Relaxed structures: Fm-3m NaCl(100) on Pm-3m SrMnO3(100)

2 cells of NaCl(100) on 1 of SrMnO3(100), with [010] along [011]; the film is strained by −3.5% and −3.5% in the plane and +1.5% along its normal. The learned potential PET-MAD placed the film on the substrate, for up to three pairs of terminations. DFT then relaxed up to 6 Å on each side of the interface, with the rest of the substrate held and the rest of the film rigid, and the same atoms of each slab alone.

The interface (14 Cl, 12 Mn, 14 Na, 36 O and 12 Sr atoms), relaxed in r2SCAN+rVV10:
88
Lattice="5.358 0 0 0 5.358 0 0 0 53.76" pbc="T T F"
O 2.679 2.677 6.773
O 0.002 5.356 6.773
Sr 2.681 0.001 6.908
Sr 0.004 2.681 6.907
Mn 2.68 2.678 8.645
Mn 0.001 5.357 8.645
O 1.341 1.337 8.682
O 4.02 1.339 8.681
O 1.339 4.015 8.682
O 4.018 4.019 8.681
Sr 2.678 0.001 10.592
O 5.357 0 10.573
O 2.679 2.679 10.573
Sr 5.357 2.68 10.591
Mn 0 0 12.476
O 1.339 1.339 12.476
O 4.019 1.339 12.476
Mn 2.679 2.679 12.476
O 1.339 4.019 12.476
O 4.019 4.019 12.476
O 0 0 14.37
Sr 2.679 0 14.37
Sr 0 2.679 14.37
O 2.679 2.679 14.37
Mn 0 0 16.265
O 1.339 1.339 16.265
O 4.019 1.339 16.265
Mn 2.679 2.679 16.265
O 1.339 4.019 16.265
O 4.019 4.019 16.265
O 0 0 18.159
Sr 2.679 0 18.159
Sr 0 2.679 18.159
O 2.679 2.679 18.159
Mn 0 0 20.053
O 1.339 1.339 20.053
O 4.019 1.339 20.053
Mn 2.679 2.679 20.053
O 1.339 4.019 20.053
O 4.019 4.019 20.053
O 0 0 21.948
Sr 2.679 0 21.948
Sr 0 2.679 21.948
O 2.679 2.679 21.948
Mn -0.001 0 23.837
O 1.334 1.345 23.841
O 4.013 1.334 23.841
Mn 2.678 2.679 23.837
O 1.345 4.024 23.842
O 4.024 4.014 23.842
O 0 0.002 25.739
O 2.678 2.679 25.739
Sr 2.678 0.001 25.773
Sr -0.001 2.68 25.773
Mn 5.357 0.001 27.604
O 1.35 1.33 27.632
O 4.029 1.352 27.631
Mn 2.678 2.68 27.604
O 1.327 4.008 27.63
O 4.006 4.031 27.629
Na 0 2.679 29.35
Na 2.678 0.003 29.354
Cl 5.357 0 30.005
Cl 2.679 2.682 30.005
Cl 2.675 0.007 32.781
Cl 5.354 2.686 32.783
Na 5.354 0.007 32.882
Na 2.675 2.686 32.882
Na 2.675 0.006 35.65
Cl 5.354 0.006 35.65
Cl 2.675 2.685 35.65
Na 5.354 2.685 35.65
Cl 2.675 0.006 38.468
Na 5.354 0.006 38.468
Na 2.675 2.685 38.468
Cl 5.354 2.685 38.468
Na 2.675 0.006 41.287
Cl 5.354 0.006 41.287
Cl 2.675 2.685 41.287
Na 5.354 2.685 41.287
Na 0.004 0.01 44.126
Cl 2.682 0.009 44.09
Cl 0.003 2.688 44.09
Na 2.683 2.689 44.126
Na 2.681 0.01 46.853
Na 0.002 2.689 46.853
Cl 0.003 0.009 46.977
Cl 2.682 2.688 46.977

The strained slab of Fm-3m NaCl(100) alone (14 Cl and 14 Na atoms), relaxed in r2SCAN+rVV10:
28
Lattice="5.358 0 0 0 5.358 0 0 0 30.24" pbc="T T F"
Cl 0.001 0.007 6.612
Cl 2.68 2.686 6.612
Na 2.68 0.008 6.736
Na 0.001 2.687 6.736
Cl 2.678 0.005 9.5
Na 5.357 0.006 9.463
Na 2.678 2.685 9.463
Cl 5.357 2.684 9.5
Na 2.675 0.005 12.302
Cl 5.354 0.005 12.302
Cl 2.675 2.684 12.302
Na 5.354 2.684 12.302
Cl 2.675 0.005 15.12
Na 5.354 0.005 15.12
Na 2.675 2.684 15.12
Cl 5.354 2.684 15.12
Na 2.675 0.005 17.939
Cl 5.354 0.005 17.939
Cl 2.675 2.684 17.939
Na 5.354 2.684 17.939
Cl 2.682 0.008 20.742
Cl 0.003 2.687 20.742
Na 0.004 0.009 20.778
Na 2.683 2.688 20.778
Na 2.681 0.009 23.505
Na 0.002 2.688 23.505
Cl 0.003 0.008 23.629
Cl 2.682 2.687 23.629

The interface (14 Cl, 12 Mn, 14 Na, 36 O and 12 Sr atoms), relaxed in r2SCAN+rVV10:
88
Lattice="5.358 0 0 0 5.358 0 0 0 53.76" pbc="T T F"
O 1.342 1.335 6.632
O 4.02 1.34 6.632
O 1.341 4.014 6.632
O 4.022 4.018 6.631
Mn 2.681 2.678 6.7
Mn 0.002 5.356 6.699
Sr 2.68 0.001 8.476
Sr 0.002 2.678 8.475
O 2.679 2.678 8.549
O 0.001 5.356 8.55
O 1.342 1.337 10.445
O 4.02 1.339 10.444
Mn 2.679 2.678 10.45
O 1.337 4.015 10.445
O 4.017 4.02 10.445
Mn 0.001 5.356 10.45
O 0 0 12.346
Sr 2.679 0 12.346
Sr 0 2.679 12.346
O 2.679 2.679 12.346
Mn 0 0 14.241
O 1.339 1.339 14.241
O 4.019 1.339 14.241
Mn 2.679 2.679 14.241
O 1.339 4.019 14.241
O 4.019 4.019 14.241
O 0 0 16.135
Sr 2.679 0 16.135
Sr 0 2.679 16.135
O 2.679 2.679 16.135
Mn 0 0 18.029
O 1.339 1.339 18.029
O 4.019 1.339 18.029
Mn 2.679 2.679 18.029
O 1.339 4.019 18.029
O 4.019 4.019 18.029
O 0 0 19.924
Sr 2.679 0 19.924
Sr 0 2.679 19.924
O 2.679 2.679 19.924
Mn 0 0 21.818
O 1.339 1.339 21.818
O 4.019 1.339 21.818
Mn 2.679 2.679 21.818
O 1.339 4.019 21.818
O 4.019 4.019 21.818
O -0.001 0 23.706
Sr 2.679 0 23.673
Sr 0 2.679 23.673
O 2.679 2.679 23.706
Mn 5.357 0.001 25.646
O 1.34 1.339 25.614
O 4.019 1.342 25.614
Mn 2.678 2.68 25.646
O 1.337 4.018 25.614
O 4.016 4.021 25.614
Sr 2.678 0.001 27.329
Sr 5.357 2.68 27.329
O 5.357 0.001 27.537
O 2.678 2.68 27.537
Na 5.354 0.001 29.979
Na 2.675 2.68 29.98
Cl 2.675 0.001 30.251
Cl 5.354 2.68 30.251
Na 2.672 0.003 33.031
Cl 5.351 0.003 32.966
Cl 2.672 2.682 32.967
Na 5.351 2.682 33.032
Cl 2.671 0.003 35.816
Na 5.35 0.003 35.816
Na 2.671 2.682 35.816
Cl 5.35 2.682 35.816
Na 2.671 0.003 38.634
Cl 5.35 0.003 38.634
Cl 2.671 2.682 38.634
Na 5.35 2.682 38.634
Cl 2.671 0.003 41.453
Na 5.35 0.003 41.453
Na 2.671 2.682 41.453
Cl 5.35 2.682 41.453
Na 2.679 0.007 44.292
Cl 5.357 0.005 44.256
Na 0 2.686 44.292
Cl 2.678 2.684 44.256
Na 5.356 0.006 47.019
Na 2.677 2.685 47.019
Cl 2.678 0.005 47.142
Cl 5.357 2.684 47.142
